Relaxed structures from a DFT study of SiH4 adsorbed on bare RuAl(110)

They can include metastable forms and reference structures, such as a clean host or a free molecule. Learned potentials proposed many of the starting structures, and made any amorphous part.

A slab (Al32H4Ru32Si), relaxed in r2SCAN+rVV10 with the first 32 atoms held:
69
Lattice="11.9071 0 0 -5.9535 8.4196 0 0 0 23" pbc="T T F"
Al 1.488 0 5
Al 4.465 0 5
Al 7.442 0 5
Al 10.419 0 5
Ru 0 2.105 5
Ru 2.977 2.105 5
Ru 5.954 2.105 5
Ru 8.93 2.105 5
Al -1.488 4.21 5
Al 1.488 4.21 5
Al 4.465 4.21 5
Al 7.442 4.21 5
Ru -2.977 6.315 5
Ru 0 6.315 5
Ru 2.977 6.315 5
Ru 5.954 6.315 5
Ru 0 0 7.105
Ru 2.977 0 7.105
Ru 5.954 0 7.105
Ru 8.93 0 7.105
Al -1.488 2.105 7.105
Al 1.488 2.105 7.105
Al 4.465 2.105 7.105
Al 7.442 2.105 7.105
Ru -2.977 4.21 7.105
Ru 0 4.21 7.105
Ru 2.977 4.21 7.105
Ru 5.954 4.21 7.105
Al -4.465 6.315 7.105
Al -1.488 6.315 7.105
Al 1.488 6.315 7.105
Al 4.465 6.315 7.105
Al 7.445 0.001 9.179
Al 10.417 0.008 9.19
Ru 0 2.115 9.198
Ru 2.979 2.106 9.194
Ru 5.951 2.096 9.187
Ru 8.929 2.109 9.189
Al -1.494 4.209 9.198
Al 1.496 4.211 9.22
Al 4.489 4.207 9.182
Al 7.425 4.21 9.201
Ru -2.979 6.309 9.194
Ru 0 6.308 9.198
Ru 2.981 6.312 9.196
Ru 5.951 6.322 9.192
Al -4.465 8.417 9.18
Al -1.492 8.413 9.189
Ru 0.013 0.01 11.275
Ru 8.909 0.027 11.278
Al -1.487 2.118 11.301
Al 1.499 2.116 11.268
Al 4.463 2.064 11.282
Al 7.418 2.136 11.28
Ru 8.9 4.211 11.271
Al -1.485 6.304 11.309
Al 1.499 6.308 11.264
Al 7.423 6.295 11.29
Al 4.457 6.368 11.286
Ru -2.992 8.403 11.273
Ru 0.015 8.414 11.269
Ru -0.014 4.21 11.421
Ru 3.017 4.21 11.404
Ru 5.895 4.215 11.35
H 4.419 4.551 12.418
H -0.314 4.259 13.061
Si 1.524 4.234 13.279
H 1.565 3.077 14.226
H 1.573 5.414 14.199

A slab (Al32H4Ru32Si), relaxed in r2SCAN+rVV10 with the first 32 atoms held:
69
Lattice="11.9071 0 0 -5.9535 8.4196 0 0 0 23" pbc="T T F"
Al 1.488 0 5
Al 4.465 0 5
Al 7.442 0 5
Al 10.419 0 5
Ru 0 2.105 5
Ru 2.977 2.105 5
Ru 5.954 2.105 5
Ru 8.93 2.105 5
Al -1.488 4.21 5
Al 1.488 4.21 5
Al 4.465 4.21 5
Al 7.442 4.21 5
Ru -2.977 6.315 5
Ru 0 6.315 5
Ru 2.977 6.315 5
Ru 5.954 6.315 5
Ru 0 0 7.105
Ru 2.977 0 7.105
Ru 5.954 0 7.105
Ru 8.93 0 7.105
Al -1.488 2.105 7.105
Al 1.488 2.105 7.105
Al 4.465 2.105 7.105
Al 7.442 2.105 7.105
Ru -2.977 4.21 7.105
Ru 0 4.21 7.105
Ru 2.977 4.21 7.105
Ru 5.954 4.21 7.105
Al -4.465 6.315 7.105
Al -1.488 6.315 7.105
Al 1.488 6.315 7.105
Al 4.465 6.315 7.105
Al 1.498 0 9.194
Al 4.465 0 9.211
Al 7.433 0 9.194
Al 10.419 0 9.208
Ru 0.002 2.096 9.197
Ru 2.975 2.104 9.191
Ru 5.955 2.104 9.192
Ru 8.929 2.097 9.197
Al -1.487 4.211 9.178
Al 1.488 4.21 9.189
Al 4.464 4.208 9.177
Al 7.442 4.21 9.189
Ru -2.978 6.316 9.194
Ru 0.001 6.316 9.193
Ru 2.975 6.323 9.197
Ru 5.954 6.322 9.197
Al 1.475 2.114 11.3
Al 4.465 2.069 11.289
Al 7.456 2.119 11.303
Al 10.42 2.1 11.264
Ru -2.961 4.224 11.269
Ru -0.012 4.224 11.273
Ru 2.991 4.192 11.272
Ru 5.935 4.194 11.268
Al -1.487 6.345 11.292
Al 1.504 6.303 11.303
Al 4.463 6.319 11.263
Al 7.426 6.299 11.305
Ru -2.997 8.416 11.286
Ru 0.021 8.418 11.285
Ru 8.901 0.003 11.427
Ru -5.925 8.416 11.428
H -5.501 8.382 13.021
H 2.529 8.412 13.023
Si 4.465 8.417 13.292
H 10.428 1.164 14.222
H 4.456 7.247 14.219

A slab (Al32H4Ru32Si), relaxed in r2SCAN+rVV10 with the first 32 atoms held:
69
Lattice="11.9071 0 0 -5.9535 8.4196 0 0 0 23" pbc="T T F"
Al 1.488 0 5
Al 4.465 0 5
Al 7.442 0 5
Al 10.419 0 5
Ru 0 2.105 5
Ru 2.977 2.105 5
Ru 5.954 2.105 5
Ru 8.93 2.105 5
Al -1.488 4.21 5
Al 1.488 4.21 5
Al 4.465 4.21 5
Al 7.442 4.21 5
Ru -2.977 6.315 5
Ru 0 6.315 5
Ru 2.977 6.315 5
Ru 5.954 6.315 5
Ru 0 0 7.105
Ru 2.977 0 7.105
Ru 5.954 0 7.105
Ru 8.93 0 7.105
Al -1.488 2.105 7.105
Al 1.488 2.105 7.105
Al 4.465 2.105 7.105
Al 7.442 2.105 7.105
Ru -2.977 4.21 7.105
Ru 0 4.21 7.105
Ru 2.977 4.21 7.105
Ru 5.954 4.21 7.105
Al -4.465 6.315 7.105
Al -1.488 6.315 7.105
Al 1.488 6.315 7.105
Al 4.465 6.315 7.105
Al 1.487 0.008 9.19
Al 10.421 0.001 9.178
Ru -0.001 2.11 9.189
Ru 2.977 2.115 9.197
Ru 5.956 2.107 9.194
Ru 8.928 2.096 9.187
Al -1.505 4.211 9.2
Al 1.483 4.21 9.198
Al 4.472 4.211 9.22
Al 7.467 4.208 9.183
Ru -2.979 6.322 9.192
Ru -0.002 6.309 9.194
Ru 2.977 6.308 9.198
Ru 5.958 6.312 9.196
Al -1.488 8.418 9.181
Al 1.485 8.413 9.189
Ru 2.99 0.009 11.275
Ru 11.887 0.026 11.277
Al -1.511 2.135 11.28
Al 1.49 2.118 11.301
Al 4.475 2.116 11.267
Al 7.441 2.065 11.283
Ru -0.03 4.211 11.271
Al -1.507 6.295 11.289
Al 1.491 6.305 11.308
Al 4.476 6.308 11.265
Al -4.473 6.367 11.285
Ru -0.016 8.404 11.274
Ru 2.992 8.414 11.269
Ru 2.963 4.211 11.421
Ru 5.994 4.21 11.405
Ru 8.873 4.215 11.351
H 7.395 4.544 12.419
H 2.664 4.253 13.062
Si 4.502 4.234 13.281
H 4.538 3.077 14.228
H 4.552 5.413 14.201

A slab (Al32H4Ru32Si), relaxed in r2SCAN+rVV10 with the first 32 atoms held:
69
Lattice="11.9071 0 0 -5.9535 8.4196 0 0 0 23" pbc="T T F"
Al 1.488 0 5
Al 4.465 0 5
Al 7.442 0 5
Al 10.419 0 5
Ru 0 2.105 5
Ru 2.977 2.105 5
Ru 5.954 2.105 5
Ru 8.93 2.105 5
Al -1.488 4.21 5
Al 1.488 4.21 5
Al 4.465 4.21 5
Al 7.442 4.21 5
Ru -2.977 6.315 5
Ru 0 6.315 5
Ru 2.977 6.315 5
Ru 5.954 6.315 5
Ru 0 0 7.105
Ru 2.977 0 7.105
Ru 5.954 0 7.105
Ru 8.93 0 7.105
Al -1.488 2.105 7.105
Al 1.488 2.105 7.105
Al 4.465 2.105 7.105
Al 7.442 2.105 7.105
Ru -2.977 4.21 7.105
Ru 0 4.21 7.105
Ru 2.977 4.21 7.105
Ru 5.954 4.21 7.105
Al -4.465 6.315 7.105
Al -1.488 6.315 7.105
Al 1.488 6.315 7.105
Al 4.465 6.315 7.105
Al 1.465 -0.001 9.183
Al 4.457 0.001 9.22
Al 7.448 0.001 9.197
Al 10.435 0.002 9.199
Ru 0.003 2.113 9.192
Ru 2.973 2.103 9.197
Ru 5.954 2.097 9.199
Ru 8.932 2.101 9.192
Al -1.49 4.208 9.179
Al 1.49 4.218 9.189
Al 4.464 4.211 9.179
Al 7.445 4.203 9.19
Ru -2.98 6.317 9.194
Ru 0 6.323 9.198
Ru 2.979 6.321 9.191
Ru 5.956 6.307 9.187
Ru 0.058 0.003 11.349
Al -1.471 2.082 11.287
Al 4.458 2.1 11.266
Al 7.44 2.091 11.306
Al 1.494 2.161 11.289
Ru -2.962 4.191 11.277
Ru -0.017 4.221 11.272
Ru 2.999 4.235 11.273
Ru 5.942 4.207 11.272
Al -1.502 6.327 11.266
Al 1.486 6.323 11.304
Al 4.49 6.344 11.284
Al 7.446 6.277 11.283
Ru 3.007 8.416 11.27
Ru 2.937 0.006 11.406
Ru 0.015 8.415 11.422
H 1.534 0.332 12.42
H 6.269 0.003 13.063
Si 4.433 0.034 13.28
H 4.407 1.215 14.2
H -1.587 7.298 14.228

A slab (Al32H4Ru32Si), relaxed in rev-vdW-DF2 with the first 32 atoms held:
69
Lattice="11.9714 0 0 -5.9857 8.465 0 0 0 23.1242" pbc="T T F"
Al 1.496 0 5.027
Al 4.489 0 5.027
Al 7.482 0 5.027
Al 10.475 0 5.027
Ru 0 2.116 5.027
Ru 2.993 2.116 5.027
Ru 5.986 2.116 5.027
Ru 8.978 2.116 5.027
Al -1.496 4.233 5.027
Al 1.496 4.233 5.027
Al 4.489 4.233 5.027
Al 7.482 4.233 5.027
Ru -2.993 6.349 5.027
Ru 0 6.349 5.027
Ru 2.993 6.349 5.027
Ru 5.986 6.349 5.027
Ru 0 0 7.143
Ru 2.993 0 7.143
Ru 5.986 0 7.143
Ru 8.978 0 7.143
Al -1.496 2.116 7.143
Al 1.496 2.116 7.143
Al 4.489 2.116 7.143
Al 7.482 2.116 7.143
Ru -2.993 4.233 7.143
Ru 0 4.233 7.143
Ru 2.993 4.233 7.143
Ru 5.986 4.233 7.143
Al -4.489 6.349 7.143
Al -1.496 6.349 7.143
Al 1.496 6.349 7.143
Al 4.489 6.349 7.143
Al 1.515 0 9.232
Al 7.463 0.001 9.232
Ru 0 2.111 9.241
Ru 2.993 2.117 9.235
Ru 5.985 2.117 9.236
Ru 8.98 2.112 9.241
Al -1.496 4.236 9.22
Al 1.496 4.23 9.233
Al 4.489 4.229 9.218
Al 7.483 4.23 9.233
Ru -2.992 6.347 9.244
Ru 0.001 6.346 9.244
Ru 2.992 6.353 9.245
Ru 5.986 6.351 9.245
Al -1.496 8.462 9.246
Al 4.49 8.463 9.27
Al 10.476 2.106 11.345
Ru -2.968 4.232 11.314
Ru -0.023 4.236 11.316
Ru 3.02 4.216 11.315
Ru 5.957 4.221 11.311
Al 4.488 6.349 11.348
Ru 2.962 -0.001 11.379
Al 1.492 2.147 11.363
Al 4.491 2.071 11.366
Al 7.484 2.149 11.364
Al 1.508 6.301 11.37
Al 7.474 6.3 11.371
Al -1.498 6.38 11.384
Ru 0.031 8.462 11.38
Ru 8.953 0.004 11.45
Ru -5.96 8.464 11.453
H -4.526 8.145 12.456
H 1.535 8.148 12.457
Si 4.486 8.424 13.323
H 4.469 7.23 14.246
H 10.489 1.12 14.284

A slab (Al32H4Ru32Si), relaxed in vdW-DF2 with the first 32 atoms held:
69
Lattice="12.2309 0 0 -6.1155 8.6486 0 0 0 23.6256" pbc="T T F"
Al 1.528 0 5.136
Al 4.586 0 5.136
Al 7.644 0 5.136
Al 10.702 0 5.136
Ru 0 2.162 5.136
Ru 3.058 2.162 5.136
Ru 6.116 2.162 5.136
Ru 9.173 2.162 5.136
Al -1.529 4.324 5.136
Al 1.529 4.324 5.136
Al 4.586 4.324 5.136
Al 7.644 4.324 5.136
Ru -3.058 6.487 5.136
Ru 0 6.487 5.136
Ru 3.058 6.487 5.136
Ru 6.116 6.487 5.136
Ru 0 0 7.298
Ru 3.058 0 7.298
Ru 6.116 0 7.298
Ru 9.173 0 7.298
Al -1.528 2.162 7.298
Al 1.529 2.162 7.298
Al 4.586 2.162 7.298
Al 7.644 2.162 7.298
Ru -3.058 4.324 7.298
Ru 0 4.324 7.298
Ru 3.058 4.324 7.298
Ru 6.116 4.324 7.298
Al -4.586 6.487 7.298
Al -1.528 6.487 7.298
Al 1.529 6.487 7.298
Al 4.586 6.487 7.298
Al 1.552 0.002 9.432
Al 7.621 0.002 9.432
Ru 0.001 2.151 9.436
Ru 3.058 2.163 9.43
Ru 6.115 2.163 9.43
Ru 9.173 2.152 9.435
Al -1.529 4.329 9.42
Al 1.528 4.321 9.431
Al 4.586 4.323 9.418
Al 7.646 4.32 9.431
Ru -3.057 6.486 9.441
Ru 0.001 6.486 9.441
Ru 3.055 6.497 9.442
Ru 6.119 6.495 9.442
Al -1.529 8.645 9.446
Al 4.587 8.645 9.487
Ru 3.031 0.007 11.633
Ru 6.143 0.004 11.635
Al 4.589 2.116 11.605
Al -1.527 2.161 11.562
Al 1.524 2.194 11.597
Al 7.647 2.196 11.597
Ru -3.034 4.321 11.564
Ru -0.022 4.325 11.565
Ru 3.083 4.306 11.563
Ru 6.089 4.309 11.559
Al 1.539 6.425 11.602
Al 7.639 6.423 11.603
Al -1.531 6.516 11.626
Al 4.586 6.471 11.564
Ru 0.014 -0.001 11.738
Ru 9.16 0.004 11.736
H -4.609 8.155 12.664
H 1.55 8.158 12.663
Si 4.585 8.585 13.651
H 10.716 1.093 14.601
H 4.569 7.405 14.571

A slab (Al32H4Ru32Si), relaxed in RPBE with the first 32 atoms held:
69
Lattice="12.0857 0 0 -6.0428 8.5458 0 0 0 23.345" pbc="T T F"
Al 1.51 0 5.075
Al 4.532 0 5.075
Al 7.554 0 5.075
Al 10.575 0 5.075
Ru 0 2.137 5.075
Ru 3.022 2.137 5.075
Ru 6.043 2.137 5.075
Ru 9.064 2.137 5.075
Al -1.51 4.273 5.075
Al 1.51 4.273 5.075
Al 4.532 4.273 5.075
Al 7.554 4.273 5.075
Ru -3.022 6.41 5.075
Ru 0 6.41 5.075
Ru 3.022 6.41 5.075
Ru 6.043 6.41 5.075
Ru 0 0 7.212
Ru 3.022 0 7.212
Ru 6.043 0 7.212
Ru 9.064 0 7.212
Al -1.51 2.137 7.212
Al 1.51 2.137 7.212
Al 4.532 2.137 7.212
Al 7.554 2.137 7.212
Ru -3.022 4.273 7.212
Ru 0 4.273 7.212
Ru 3.022 4.273 7.212
Ru 6.043 4.273 7.212
Al -4.532 6.41 7.212
Al -1.51 6.41 7.212
Al 1.51 6.41 7.212
Al 4.532 6.41 7.212
Al 1.531 0.001 9.323
Al 7.533 0.002 9.323
Ru -0.001 2.133 9.325
Ru 3.021 2.14 9.318
Ru 6.043 2.14 9.318
Ru 9.067 2.134 9.325
Al -1.51 4.278 9.317
Al 1.51 4.272 9.327
Al 4.531 4.27 9.315
Al 7.555 4.271 9.327
Ru -3.021 6.407 9.326
Ru 0.001 6.406 9.326
Ru 3.022 6.413 9.329
Ru 6.042 6.411 9.329
Al -1.51 8.544 9.339
Al 4.533 8.544 9.361
Al 4.534 2.096 11.447
Al 10.577 2.121 11.441
Al 1.508 2.162 11.447
Al 7.554 2.164 11.447
Ru -2.999 4.271 11.432
Ru -0.02 4.275 11.434
Ru 3.045 4.26 11.432
Ru 6.018 4.264 11.428
Al 4.531 6.416 11.442
Ru 2.993 0 11.496
Al -1.512 6.437 11.462
Al 1.519 6.369 11.454
Al 7.549 6.367 11.455
Ru 0.029 8.544 11.498
Ru 9.039 0.002 11.569
Ru -6.017 8.543 11.571
H -4.57 8.21 12.554
H 1.549 8.214 12.554
Si 4.53 8.498 13.449
H 10.591 1.11 14.42
H 4.512 7.311 14.386
